Relaxed structures from a DFT study of these cases:
- a 2-atom Sb cluster on bare β-Mo2N(001)
- a single Sb adatom on bare β-Mo2N(001)
- a 3-atom Sb cluster on bare β-Mo2N(001)
- a 4-atom Sb cluster on bare β-Mo2N(001)
- a 5-atom Sb cluster on bare β-Mo2N(001)
- a 6-atom Sb cluster on bare β-Mo2N(001)

They can include metastable forms and reference structures, such as a clean host or a free molecule. Learned potentials proposed many of the starting structures, and made any amorphous part.

A slab (Mo64N32Sb3), relaxed in PBEsol with the first 48 atoms held:
99
Lattice="12.0144 0 0 0 12.0144 0 0 0 24.9" pbc="T T F"
Mo 3.004 0 2
Mo 9.011 0 2
Mo 0 3.004 2
Mo 6.007 3.004 2
Mo 3.004 6.007 2
Mo 9.011 6.007 2
Mo 0 9.011 2
Mo 6.007 9.011 2
N 4.505 1.502 2.11
N 10.513 1.502 2.11
N 1.502 4.505 2.11
N 7.509 4.505 2.11
N 4.505 7.509 2.11
N 10.513 7.509 2.11
N 1.502 10.513 2.11
N 7.509 10.513 2.11
Mo 0 0 2.221
Mo 6.007 0 2.221
Mo 3.004 3.004 2.221
Mo 9.011 3.004 2.221
Mo 0 6.007 2.221
Mo 6.007 6.007 2.221
Mo 3.004 9.011 2.221
Mo 9.011 9.011 2.221
Mo 1.502 1.502 3.975
Mo 7.509 1.502 3.975
Mo 4.505 4.505 3.975
Mo 10.513 4.505 3.975
Mo 1.502 7.509 3.975
Mo 7.509 7.509 3.975
Mo 4.505 10.513 3.975
Mo 10.513 10.513 3.975
N 3.004 0 4.085
N 9.011 0 4.085
N 0 3.004 4.085
N 6.007 3.004 4.085
N 3.004 6.007 4.085
N 9.011 6.007 4.085
N 0 9.011 4.085
N 6.007 9.011 4.085
Mo 4.505 1.502 4.196
Mo 10.513 1.502 4.196
Mo 1.502 4.505 4.196
Mo 7.509 4.505 4.196
Mo 4.505 7.509 4.196
Mo 10.513 7.509 4.196
Mo 1.502 10.513 4.196
Mo 7.509 10.513 4.196
Mo 0.001 0.002 5.926
N 1.502 1.487 6.062
N 7.509 1.507 6.06
N 4.5 4.495 6.061
N 10.51 4.508 6.053
Mo 12.012 6.007 6.131
N 1.5 7.503 6.053
N 7.512 7.517 6.061
N 4.502 10.502 6.061
N 10.511 10.523 6.062
Mo 6.005 0.002 6.165
Mo 0.021 3.015 6.249
Mo 2.986 2.972 6.184
Mo 9.017 3.036 6.172
Mo 6.006 6.009 6.153
Mo 2.994 8.982 6.173
Mo 9.029 9.042 6.186
Mo 11.989 8.996 6.247
Mo 8.962 11.981 6.249
Mo 3.048 0.023 6.252
Mo 6.009 3 6.271
Mo 3.033 6.025 6.252
Mo 8.985 5.992 6.251
Mo 6 9.006 6.272
N -0.001 0.007 7.902
Mo 4.521 1.491 7.95
Mo 7.493 4.519 7.948
Mo 7.52 1.475 8.026
Mo 10.556 1.506 7.986
Mo 1.446 4.475 7.991
Mo 4.517 4.534 8.029
Mo 4.52 7.491 7.95
Mo 7.511 7.479 8.029
Mo 10.568 7.537 7.987
Mo 1.441 10.518 8.001
Mo 4.509 10.533 8.028
Mo 7.489 10.524 7.95
Mo 1.563 1.62 8.088
Mo 10.516 4.397 8.064
Mo 1.519 7.626 8.064
Mo 10.469 10.404 8.094
N 0.003 6.007 8.202
N 6.008 0.003 8.337
N 3.104 3.035 8.329
N 8.924 3.011 8.3
N 6.011 6.009 8.339
N 3.098 9.009 8.305
N 8.912 8.989 8.331
Sb 11.999 2.994 9.99
Sb 0.005 8.959 10.009
Sb 0.003 11.901 10.352

A slab (Mo64N32Sb3), relaxed in PBEsol with the first 48 atoms held:
99
Lattice="12.0144 0 0 0 12.0144 0 0 0 24.9" pbc="T T F"
Mo 3.004 0 2
Mo 9.011 0 2
Mo 0 3.004 2
Mo 6.007 3.004 2
Mo 3.004 6.007 2
Mo 9.011 6.007 2
Mo 0 9.011 2
Mo 6.007 9.011 2
N 4.505 1.502 2.11
N 10.513 1.502 2.11
N 1.502 4.505 2.11
N 7.509 4.505 2.11
N 4.505 7.509 2.11
N 10.513 7.509 2.11
N 1.502 10.513 2.11
N 7.509 10.513 2.11
Mo 0 0 2.221
Mo 6.007 0 2.221
Mo 3.004 3.004 2.221
Mo 9.011 3.004 2.221
Mo 0 6.007 2.221
Mo 6.007 6.007 2.221
Mo 3.004 9.011 2.221
Mo 9.011 9.011 2.221
Mo 1.502 1.502 3.975
Mo 7.509 1.502 3.975
Mo 4.505 4.505 3.975
Mo 10.513 4.505 3.975
Mo 1.502 7.509 3.975
Mo 7.509 7.509 3.975
Mo 4.505 10.513 3.975
Mo 10.513 10.513 3.975
N 3.004 0 4.085
N 9.011 0 4.085
N 0 3.004 4.085
N 6.007 3.004 4.085
N 3.004 6.007 4.085
N 9.011 6.007 4.085
N 0 9.011 4.085
N 6.007 9.011 4.085
Mo 4.505 1.502 4.196
Mo 10.513 1.502 4.196
Mo 1.502 4.505 4.196
Mo 7.509 4.505 4.196
Mo 4.505 7.509 4.196
Mo 10.513 7.509 4.196
Mo 1.502 10.513 4.196
Mo 7.509 10.513 4.196
N 10.508 10.508 6.044
Mo 12.001 12.001 5.962
N 1.488 1.488 6.071
N 7.516 1.501 6.056
N 4.495 4.496 6.063
N 10.51 4.512 6.065
Mo 6.002 6.002 6.146
N 1.501 7.516 6.056
N 7.506 7.506 6.053
N 4.511 10.511 6.066
Mo 3.012 0.003 6.231
Mo 0.003 3.013 6.231
Mo 2.99 2.99 6.175
Mo 9.017 3.018 6.168
Mo 12.002 6 6.164
Mo 3.018 9.017 6.169
Mo 9.019 9.019 6.154
Mo 5.999 12.002 6.164
Mo 6.045 3.028 6.26
Mo 3.027 6.045 6.26
Mo 9.002 6.006 6.263
Mo 6.006 9.003 6.263
Mo 11.96 8.97 6.26
Mo 8.969 11.96 6.261
Mo 7.491 4.505 7.947
Mo 4.505 7.492 7.947
Mo 10.512 7.493 7.948
Mo 7.492 10.512 7.947
N 0.032 0.032 7.984
Mo 4.5 1.444 7.977
Mo 7.53 1.5 8.023
Mo 10.579 1.509 7.993
Mo 1.444 4.501 7.977
Mo 4.554 4.554 8.029
Mo 1.499 7.531 8.023
Mo 7.501 7.502 8.018
Mo 1.509 10.579 7.994
Mo 1.671 1.672 8.085
Mo 10.555 4.4 8.072
Mo 10.399 10.399 8.071
Mo 4.4 10.555 8.072
N 8.939 3.027 8.299
N 3.121 3.121 8.301
N 6.031 6.031 8.34
N 11.988 6.056 8.291
N 3.027 8.939 8.3
N 6.056 11.988 8.292
N 8.955 8.956 8.362
Sb 2.917 0.001 9.986
Sb 0 2.917 9.986
Sb 11.575 11.58 10.24

A slab (Mo64N32Sb3), relaxed in PBEsol with the first 48 atoms held:
99
Lattice="12.0144 0 0 0 12.0144 0 0 0 24.9" pbc="T T F"
Mo 3.004 0 2
Mo 9.011 0 2
Mo 0 3.004 2
Mo 6.007 3.004 2
Mo 3.004 6.007 2
Mo 9.011 6.007 2
Mo 0 9.011 2
Mo 6.007 9.011 2
N 4.505 1.502 2.11
N 10.513 1.502 2.11
N 1.502 4.505 2.11
N 7.509 4.505 2.11
N 4.505 7.509 2.11
N 10.513 7.509 2.11
N 1.502 10.513 2.11
N 7.509 10.513 2.11
Mo 0 0 2.221
Mo 6.007 0 2.221
Mo 3.004 3.004 2.221
Mo 9.011 3.004 2.221
Mo 0 6.007 2.221
Mo 6.007 6.007 2.221
Mo 3.004 9.011 2.221
Mo 9.011 9.011 2.221
Mo 1.502 1.502 3.975
Mo 7.509 1.502 3.975
Mo 4.505 4.505 3.975
Mo 10.513 4.505 3.975
Mo 1.502 7.509 3.975
Mo 7.509 7.509 3.975
Mo 4.505 10.513 3.975
Mo 10.513 10.513 3.975
N 3.004 0 4.085
N 9.011 0 4.085
N 0 3.004 4.085
N 6.007 3.004 4.085
N 3.004 6.007 4.085
N 9.011 6.007 4.085
N 0 9.011 4.085
N 6.007 9.011 4.085
Mo 4.505 1.502 4.196
Mo 10.513 1.502 4.196
Mo 1.502 4.505 4.196
Mo 7.509 4.505 4.196
Mo 4.505 7.509 4.196
Mo 10.513 7.509 4.196
Mo 1.502 10.513 4.196
Mo 7.509 10.513 4.196
Mo 9.027 8.994 5.976
Mo 5.98 0.027 6.137
N 1.499 1.489 6.062
N 7.501 1.517 6.053
N 4.518 4.508 6.062
N 10.512 4.507 6.064
Mo 0.013 5.994 6.149
N 1.5 7.51 6.064
N 7.511 7.518 6.058
N 4.49 10.521 6.053
N 10.504 10.51 6.059
Mo 3.02 2.987 6.154
Mo 9.018 3.026 6.177
Mo 6.046 6.021 6.186
Mo 8.961 5.963 6.24
Mo 2.982 9.003 6.177
Mo 0.044 9.061 6.24
Mo 12.001 11.976 6.186
Mo 3.033 0.028 6.264
Mo 9.024 0.025 6.254
Mo 5.979 2.975 6.264
Mo 12.013 2.985 6.261
Mo 3.022 6.009 6.261
Mo 5.983 8.997 6.254
Mo 10.511 1.51 7.949
Mo 1.521 4.486 7.935
Mo 4.497 7.51 7.949
Mo 7.515 10.507 7.933
Mo 1.511 1.538 8.029
Mo 4.51 1.498 7.955
Mo 7.516 1.458 8.018
Mo 4.469 4.496 8.029
Mo 7.562 4.544 8.017
Mo 10.544 7.478 7.997
N 9.046 8.976 7.976
Mo 1.463 10.46 8.017
Mo 4.549 10.506 8.018
Mo 10.445 4.535 8.064
Mo 7.446 7.393 8.091
Mo 1.472 7.577 8.064
Mo 10.629 10.575 8.091
N 0.089 5.918 8.237
N 5.992 0.016 8.306
N 0.051 0.087 8.338
N 9.003 2.946 8.313
N 3.025 2.982 8.343
N 5.92 5.957 8.338
N 3.062 9.019 8.313
Sb 9.047 6.084 9.995
Sb 11.938 8.975 9.995
Sb 8.572 9.456 10.224

A slab (Mo64N32Sb3, net moment 0.1 μB), relaxed in r2SCAN+rVV10 with the first 48 atoms held:
99
Lattice="12.0144 0 0 0 12.0144 0 0 0 24.9" pbc="T T F"
Mo 3.004 0 2
Mo 9.011 0 2
Mo 0 3.004 2
Mo 6.007 3.004 2
Mo 3.004 6.007 2
Mo 9.011 6.007 2
Mo 0 9.011 2
Mo 6.007 9.011 2
N 4.505 1.502 2.11
N 10.513 1.502 2.11
N 1.502 4.505 2.11
N 7.509 4.505 2.11
N 4.505 7.509 2.11
N 10.513 7.509 2.11
N 1.502 10.513 2.11
N 7.509 10.513 2.11
Mo 0 0 2.221
Mo 6.007 0 2.221
Mo 3.004 3.004 2.221
Mo 9.011 3.004 2.221
Mo 0 6.007 2.221
Mo 6.007 6.007 2.221
Mo 3.004 9.011 2.221
Mo 9.011 9.011 2.221
Mo 1.502 1.502 3.975
Mo 7.509 1.502 3.975
Mo 4.505 4.505 3.975
Mo 10.513 4.505 3.975
Mo 1.502 7.509 3.975
Mo 7.509 7.509 3.975
Mo 4.505 10.513 3.975
Mo 10.513 10.513 3.975
N 3.004 0 4.085
N 9.011 0 4.085
N 0 3.004 4.085
N 6.007 3.004 4.085
N 3.004 6.007 4.085
N 9.011 6.007 4.085
N 0 9.011 4.085
N 6.007 9.011 4.085
Mo 4.505 1.502 4.196
Mo 10.513 1.502 4.196
Mo 1.502 4.505 4.196
Mo 7.509 4.505 4.196
Mo 4.505 7.509 4.196
Mo 10.513 7.509 4.196
Mo 1.502 10.513 4.196
Mo 7.509 10.513 4.196
Mo 12.004 12.004 5.945
N 1.481 1.481 6.094
N 7.521 1.504 6.07
N 4.49 4.49 6.076
N 10.513 4.514 6.08
N 1.504 7.521 6.07
N 7.505 7.505 6.067
N 4.514 10.513 6.08
N 10.513 10.513 6.062
Mo 2.986 2.986 6.194
Mo 9.021 3.021 6.192
Mo 6.001 6.001 6.162
Mo 12.006 5.997 6.173
Mo 3.021 9.021 6.192
Mo 9.02 9.02 6.168
Mo 5.997 12.006 6.173
Mo 3.013 0.006 6.263
Mo 0.006 3.013 6.263
Mo 6.054 3.034 6.289
Mo 9 6.006 6.294
Mo 3.035 6.054 6.289
Mo 6.006 9 6.294
Mo 11.956 8.966 6.295
Mo 8.966 11.956 6.295
N 0.04 0.039 7.99
Mo 4.506 1.442 7.999
Mo 10.597 1.494 8.027
Mo 1.442 4.506 7.999
Mo 7.497 4.51 7.968
Mo 4.51 7.497 7.968
Mo 7.506 7.506 8.045
Mo 10.518 7.484 7.963
Mo 7.485 10.518 7.963
Mo 1.494 10.597 8.027
Mo 7.538 1.505 8.052
Mo 1.693 1.693 8.119
Mo 10.556 4.378 8.104
Mo 4.57 4.569 8.055
Mo 1.505 7.538 8.052
Mo 10.382 10.382 8.104
Mo 4.378 10.556 8.104
N 8.934 3.027 8.346
N 3.144 3.143 8.335
N 11.988 6.059 8.322
N 3.027 8.934 8.346
N 6.06 11.988 8.322
N 6.042 6.042 8.389
N 8.947 8.947 8.41
Sb 2.915 0.002 10.028
Sb 0.003 2.916 10.028
Sb 11.511 11.503 10.305

A slab (Mo64N32Sb3), relaxed in RPBE with the first 48 atoms held:
99
Lattice="12.0144 0 0 0 12.0144 0 0 0 24.9" pbc="T T F"
Mo 3.004 0 2
Mo 9.011 0 2
Mo 0 3.004 2
Mo 6.007 3.004 2
Mo 3.004 6.007 2
Mo 9.011 6.007 2
Mo 0 9.011 2
Mo 6.007 9.011 2
N 4.505 1.502 2.11
N 10.513 1.502 2.11
N 1.502 4.505 2.11
N 7.509 4.505 2.11
N 4.505 7.509 2.11
N 10.513 7.509 2.11
N 1.502 10.513 2.11
N 7.509 10.513 2.11
Mo 0 0 2.221
Mo 6.007 0 2.221
Mo 3.004 3.004 2.221
Mo 9.011 3.004 2.221
Mo 0 6.007 2.221
Mo 6.007 6.007 2.221
Mo 3.004 9.011 2.221
Mo 9.011 9.011 2.221
Mo 1.502 1.502 3.975
Mo 7.509 1.502 3.975
Mo 4.505 4.505 3.975
Mo 10.513 4.505 3.975
Mo 1.502 7.509 3.975
Mo 7.509 7.509 3.975
Mo 4.505 10.513 3.975
Mo 10.513 10.513 3.975
N 3.004 0 4.085
N 9.011 0 4.085
N 0 3.004 4.085
N 6.007 3.004 4.085
N 3.004 6.007 4.085
N 9.011 6.007 4.085
N 0 9.011 4.085
N 6.007 9.011 4.085
Mo 4.505 1.502 4.196
Mo 10.513 1.502 4.196
Mo 1.502 4.505 4.196
Mo 7.509 4.505 4.196
Mo 4.505 7.509 4.196
Mo 10.513 7.509 4.196
Mo 1.502 10.513 4.196
Mo 7.509 10.513 4.196
Mo 12.008 12.008 6.004
N 1.495 1.495 6.122
N 7.516 1.501 6.124
N 4.497 4.497 6.13
N 10.511 4.511 6.138
N 1.501 7.516 6.124
N 7.51 7.51 6.119
N 4.511 10.511 6.138
N 10.512 10.511 6.1
Mo 6.004 6.004 6.232
Mo 9.024 9.024 6.243
Mo 3.016 0.005 6.309
Mo 0.005 3.016 6.309
Mo 2.989 2.989 6.269
Mo 6.044 3.027 6.344
Mo 9.026 3.011 6.265
Mo 3.027 6.044 6.344
Mo 12.004 5.994 6.266
Mo 3.012 9.026 6.265
Mo 11.968 8.973 6.344
Mo 5.994 12.004 6.266
Mo 8.973 11.968 6.344
Mo 9.009 6.011 6.351
Mo 6.011 9.009 6.351
N 0.032 0.034 8.042
Mo 4.492 1.447 8.103
Mo 7.526 1.502 8.129
Mo 10.582 1.495 8.116
Mo 1.446 4.492 8.104
Mo 7.497 4.511 8.062
Mo 4.559 4.558 8.133
Mo 1.502 7.526 8.129
Mo 4.511 7.497 8.062
Mo 7.505 7.505 8.122
Mo 10.511 7.489 8.067
Mo 7.489 10.512 8.067
Mo 1.493 10.582 8.117
Mo 1.653 1.653 8.19
Mo 10.566 4.393 8.191
Mo 10.421 10.421 8.184
Mo 4.393 10.566 8.191
N 8.934 3.027 8.45
N 3.12 3.119 8.44
N 3.026 8.934 8.45
N 6.035 6.035 8.499
N 11.992 6.056 8.453
N 8.965 8.965 8.504
N 6.056 11.992 8.453
Sb 12.006 2.87 10.194
Sb 2.871 12.006 10.193
Sb 11.509 11.501 10.5

A slab (Mo64N32Sb4), relaxed in PBEsol with the first 48 atoms held:
100
Lattice="12.0144 0 0 0 12.0144 0 0 0 24.9" pbc="T T F"
Mo 3.004 0 2
Mo 9.011 0 2
Mo 0 3.004 2
Mo 6.007 3.004 2
Mo 3.004 6.007 2
Mo 9.011 6.007 2
Mo 0 9.011 2
Mo 6.007 9.011 2
N 4.505 1.502 2.11
N 10.513 1.502 2.11
N 1.502 4.505 2.11
N 7.509 4.505 2.11
N 4.505 7.509 2.11
N 10.513 7.509 2.11
N 1.502 10.513 2.11
N 7.509 10.513 2.11
Mo 0 0 2.221
Mo 6.007 0 2.221
Mo 3.004 3.004 2.221
Mo 9.011 3.004 2.221
Mo 0 6.007 2.221
Mo 6.007 6.007 2.221
Mo 3.004 9.011 2.221
Mo 9.011 9.011 2.221
Mo 1.502 1.502 3.975
Mo 7.509 1.502 3.975
Mo 4.505 4.505 3.975
Mo 10.513 4.505 3.975
Mo 1.502 7.509 3.975
Mo 7.509 7.509 3.975
Mo 4.505 10.513 3.975
Mo 10.513 10.513 3.975
N 3.004 0 4.085
N 9.011 0 4.085
N 0 3.004 4.085
N 6.007 3.004 4.085
N 3.004 6.007 4.085
N 9.011 6.007 4.085
N 0 9.011 4.085
N 6.007 9.011 4.085
Mo 4.505 1.502 4.196
Mo 10.513 1.502 4.196
Mo 1.502 4.505 4.196
Mo 7.509 4.505 4.196
Mo 4.505 7.509 4.196
Mo 10.513 7.509 4.196
Mo 1.502 10.513 4.196
Mo 7.509 10.513 4.196
N 1.507 7.497 6.044
Mo 9.028 9.028 6.013
N 4.51 10.519 6.033
N 10.523 10.508 6.046
N 1.493 1.498 6.054
N 7.511 1.496 6.061
Mo 2.997 3.007 6.147
Mo 9.007 2.995 6.145
N 4.512 4.509 6.057
N 10.516 4.498 6.054
N 7.52 7.52 6.087
Mo 3.014 9.022 6.122
Mo 6.003 0.008 6.169
Mo 9.038 0.018 6.248
Mo 0.025 3.021 6.249
Mo 0.009 5.974 6.157
Mo 2.967 5.973 6.249
Mo 6.022 6.033 6.187
Mo 0.051 9.045 6.237
Mo 5.968 8.983 6.232
Mo 11.989 12.001 6.165
Mo 3.009 0.011 6.253
Mo 5.977 2.976 6.255
Mo 8.99 6 6.256
Mo 4.488 1.522 7.946
Mo 1.506 4.49 7.947
Mo 1.502 10.506 7.94
Mo 1.527 1.521 8.02
Mo 10.475 1.49 7.991
Mo 4.487 4.474 8.024
Mo 7.574 4.546 8.006
Mo 1.459 7.516 8.011
Mo 4.49 7.54 7.972
Mo 10.465 7.458 7.956
N 9.09 8.994 8.022
Mo 7.534 1.408 8.074
Mo 10.491 4.592 8.06
Mo 7.397 7.421 8.134
Mo 7.56 10.445 8.057
Mo 4.557 10.498 8.064
Mo 10.584 10.649 8.062
N 9.016 3.001 8.23
N 2.939 9.03 8.226
N 0.09 0.047 8.313
N 5.932 0.053 8.272
N 2.992 3.01 8.337
N 5.917 5.934 8.304
N 0.067 5.982 8.293
Sb 9.03 6.068 9.999
Sb 9.011 11.958 9.98
Sb 5.355 8.925 10.164
Sb 8.054 9.029 10.636

A slab (Mo64N32Sb4), relaxed in PBEsol with the first 48 atoms held:
100
Lattice="12.0144 0 0 0 12.0144 0 0 0 24.9" pbc="T T F"
Mo 3.004 0 2
Mo 9.011 0 2
Mo 0 3.004 2
Mo 6.007 3.004 2
Mo 3.004 6.007 2
Mo 9.011 6.007 2
Mo 0 9.011 2
Mo 6.007 9.011 2
N 4.505 1.502 2.11
N 10.513 1.502 2.11
N 1.502 4.505 2.11
N 7.509 4.505 2.11
N 4.505 7.509 2.11
N 10.513 7.509 2.11
N 1.502 10.513 2.11
N 7.509 10.513 2.11
Mo 0 0 2.221
Mo 6.007 0 2.221
Mo 3.004 3.004 2.221
Mo 9.011 3.004 2.221
Mo 0 6.007 2.221
Mo 6.007 6.007 2.221
Mo 3.004 9.011 2.221
Mo 9.011 9.011 2.221
Mo 1.502 1.502 3.975
Mo 7.509 1.502 3.975
Mo 4.505 4.505 3.975
Mo 10.513 4.505 3.975
Mo 1.502 7.509 3.975
Mo 7.509 7.509 3.975
Mo 4.505 10.513 3.975
Mo 10.513 10.513 3.975
N 3.004 0 4.085
N 9.011 0 4.085
N 0 3.004 4.085
N 6.007 3.004 4.085
N 3.004 6.007 4.085
N 9.011 6.007 4.085
N 0 9.011 4.085
N 6.007 9.011 4.085
Mo 4.505 1.502 4.196
Mo 10.513 1.502 4.196
Mo 1.502 4.505 4.196
Mo 7.509 4.505 4.196
Mo 4.505 7.509 4.196
Mo 10.513 7.509 4.196
Mo 1.502 10.513 4.196
Mo 7.509 10.513 4.196
Mo 3 3.013 5.943
N 1.503 7.506 6.039
N 1.51 1.508 6.063
N 7.507 1.501 6.056
N 4.503 4.497 6.065
N 10.517 4.507 6.07
N 7.508 7.503 6.053
Mo 3.006 9.01 6.112
Mo 9.005 9.02 6.144
N 4.518 10.506 6.054
N 10.514 10.524 6.056
Mo 0.007 0.023 6.168
Mo 9.029 3.016 6.169
Mo 11.981 2.977 6.23
Mo 0.003 6.009 6.169
Mo 3.053 6.045 6.237
Mo 5.986 5.986 6.178
Mo 6.042 9.033 6.247
Mo 11.984 8.978 6.245
Mo 2.997 11.996 6.231
Mo 6.002 11.994 6.173
Mo 6.061 3.053 6.254
Mo 9.007 6.01 6.263
Mo 8.977 11.995 6.262
N 3.001 2.966 7.936
Mo 10.498 7.535 7.939
Mo 7.521 10.508 7.944
Mo 4.445 1.494 7.973
Mo 7.483 1.516 8.021
Mo 10.528 1.555 7.983
Mo 7.53 4.5 7.952
Mo 4.466 7.502 7.972
Mo 7.52 7.528 8.017
Mo 1.571 10.542 7.977
Mo 10.484 10.458 8.02
Mo 1.356 1.347 8.08
Mo 10.585 4.444 8.077
Mo 1.561 4.456 8.07
Mo 4.56 4.642 8.102
Mo 1.503 7.422 8.053
Mo 4.491 10.63 8.062
N 3.013 9.017 8.184
N 8.969 3.01 8.312
N 6.107 6.041 8.336
N 11.921 6.08 8.27
N 8.983 9.009 8.343
N 11.899 11.914 8.293
N 6.083 12.005 8.31
Sb 3.006 0.054 9.969
Sb 0.09 3 9.999
Sb 3.075 6.306 10.057
Sb 3.24 3.546 10.473

A slab (Mo64N32Sb4), relaxed in PBEsol with the first 48 atoms held:
100
Lattice="12.0144 0 0 0 12.0144 0 0 0 24.9" pbc="T T F"
Mo 3.004 0 2
Mo 9.011 0 2
Mo 0 3.004 2
Mo 6.007 3.004 2
Mo 3.004 6.007 2
Mo 9.011 6.007 2
Mo 0 9.011 2
Mo 6.007 9.011 2
N 4.505 1.502 2.11
N 10.513 1.502 2.11
N 1.502 4.505 2.11
N 7.509 4.505 2.11
N 4.505 7.509 2.11
N 10.513 7.509 2.11
N 1.502 10.513 2.11
N 7.509 10.513 2.11
Mo 0 0 2.221
Mo 6.007 0 2.221
Mo 3.004 3.004 2.221
Mo 9.011 3.004 2.221
Mo 0 6.007 2.221
Mo 6.007 6.007 2.221
Mo 3.004 9.011 2.221
Mo 9.011 9.011 2.221
Mo 1.502 1.502 3.975
Mo 7.509 1.502 3.975
Mo 4.505 4.505 3.975
Mo 10.513 4.505 3.975
Mo 1.502 7.509 3.975
Mo 7.509 7.509 3.975
Mo 4.505 10.513 3.975
Mo 10.513 10.513 3.975
N 3.004 0 4.085
N 9.011 0 4.085
N 0 3.004 4.085
N 6.007 3.004 4.085
N 3.004 6.007 4.085
N 9.011 6.007 4.085
N 0 9.011 4.085
N 6.007 9.011 4.085
Mo 4.505 1.502 4.196
Mo 10.513 1.502 4.196
Mo 1.502 4.505 4.196
Mo 7.509 4.505 4.196
Mo 4.505 7.509 4.196
Mo 10.513 7.509 4.196
Mo 1.502 10.513 4.196
Mo 7.509 10.513 4.196
N 7.511 1.497 6.05
N 7.508 7.514 6.05
N 4.51 10.511 6.05
N 10.508 10.514 6.05
N 1.49 1.507 6.061
N 4.5 4.518 6.061
N 10.518 4.493 6.061
N 1.514 7.504 6.061
Mo 9.003 9.019 6.11
Mo 6.015 12.006 6.11
Mo 9.058 0.047 6.235
Mo 2.986 3.021 6.161
Mo 9.009 2.974 6.169
Mo 0.017 5.99 6.16
Mo 6.009 6.036 6.169
Mo 3.033 9.013 6.169
Mo 5.96 8.964 6.235
Mo 11.985 12.013 6.169
Mo 2.991 -0.001 6.26
Mo 0.012 3.015 6.27
Mo 6.008 3.017 6.26
Mo 2.992 5.995 6.27
Mo 9.01 5.994 6.26
Mo 0.013 9.012 6.26
Mo 4.496 1.512 7.926
Mo 1.502 4.505 7.943
Mo 7.509 4.505 7.946
Mo 10.523 7.499 7.925
Mo 1.502 10.513 7.946
Mo 1.552 1.497 8.028
Mo 10.472 1.461 8.013
Mo 4.51 4.455 8.028
Mo 10.508 4.556 8.028
Mo 1.452 7.514 8.028
Mo 4.546 7.55 8.013
Mo 7.509 10.513 8.012
Mo 7.577 1.521 8.061
Mo 7.442 7.49 8.061
Mo 4.487 10.445 8.061
Mo 10.532 10.58 8.061
N 5.935 0.073 8.167
N 9.084 8.938 8.167
N 0.065 0.018 8.294
N 2.987 3.021 8.343
N 9.028 3.068 8.294
N 5.99 5.943 8.294
N 0.017 5.99 8.343
N 2.939 8.993 8.294
Sb 6.077 9.081 9.923
Sb 8.941 11.944 9.923
Sb 6.58 9.584 12.676
Sb 8.438 11.441 12.676

A slab (Mo64N32Sb4, net moment 0.5 μB), relaxed in r2SCAN+rVV10 with the first 48 atoms held:
100
Lattice="12.0144 0 0 0 12.0144 0 0 0 24.9" pbc="T T F"
Mo 3.004 0 2
Mo 9.011 0 2
Mo 0 3.004 2
Mo 6.007 3.004 2
Mo 3.004 6.007 2
Mo 9.011 6.007 2
Mo 0 9.011 2
Mo 6.007 9.011 2
N 4.505 1.502 2.11
N 10.513 1.502 2.11
N 1.502 4.505 2.11
N 7.509 4.505 2.11
N 4.505 7.509 2.11
N 10.513 7.509 2.11
N 1.502 10.513 2.11
N 7.509 10.513 2.11
Mo 0 0 2.221
Mo 6.007 0 2.221
Mo 3.004 3.004 2.221
Mo 9.011 3.004 2.221
Mo 0 6.007 2.221
Mo 6.007 6.007 2.221
Mo 3.004 9.011 2.221
Mo 9.011 9.011 2.221
Mo 1.502 1.502 3.975
Mo 7.509 1.502 3.975
Mo 4.505 4.505 3.975
Mo 10.513 4.505 3.975
Mo 1.502 7.509 3.975
Mo 7.509 7.509 3.975
Mo 4.505 10.513 3.975
Mo 10.513 10.513 3.975
N 3.004 0 4.085
N 9.011 0 4.085
N 0 3.004 4.085
N 6.007 3.004 4.085
N 3.004 6.007 4.085
N 9.011 6.007 4.085
N 0 9.011 4.085
N 6.007 9.011 4.085
Mo 4.505 1.502 4.196
Mo 10.513 1.502 4.196
Mo 1.502 4.505 4.196
Mo 7.509 4.505 4.196
Mo 4.505 7.509 4.196
Mo 10.513 7.509 4.196
Mo 1.502 10.513 4.196
Mo 7.509 10.513 4.196
Mo 3.002 3.014 5.938
N 1.5 7.509 6.045
N 1.517 1.513 6.084
N 7.501 1.499 6.075
N 4.501 4.493 6.091
N 10.516 4.51 6.088
N 7.51 7.5 6.065
Mo 3.001 9.011 6.052
N 4.517 10.496 6.069
N 10.52 10.528 6.071
Mo 0.007 0.029 6.191
Mo 9.031 3.018 6.187
Mo 0.005 6.016 6.192
Mo 5.986 5.984 6.199
Mo 9.009 9.022 6.158
Mo 6 11.99 6.196
Mo 11.985 2.978 6.264
Mo 6.062 3.065 6.297
Mo 3.047 6.045 6.265
Mo 8.998 6.009 6.296
Mo 6.051 9.036 6.27
Mo 11.976 8.967 6.275
Mo 3.006 11.998 6.257
Mo 8.982 11.998 6.293
N 3.007 2.952 7.945
Mo 4.432 1.484 7.983
Mo 10.527 1.552 8.007
Mo 7.522 4.495 7.976
Mo 4.463 7.522 7.977
Mo 7.499 7.527 8.042
Mo 10.495 7.531 7.958
Mo 10.488 10.44 8.047
Mo 1.588 10.547 7.989
Mo 7.524 10.506 7.96
Mo 1.348 1.333 8.113
Mo 7.49 1.513 8.052
Mo 1.558 4.438 8.075
Mo 10.595 4.425 8.114
Mo 1.473 7.384 8.088
N 3.013 9.027 8.118
Mo 4.532 10.662 8.09
Mo 4.524 4.676 8.155
N 11.906 6.061 8.319
N 11.882 11.9 8.334
N 6.103 0.007 8.364
N 8.967 3.007 8.357
N 6.102 6.04 8.389
N 8.972 8.998 8.385
Sb 3.009 0.029 10.001
Sb 0.13 3.018 10.039
Sb 3.095 6.618 10.188
Sb 3.226 3.897 10.599
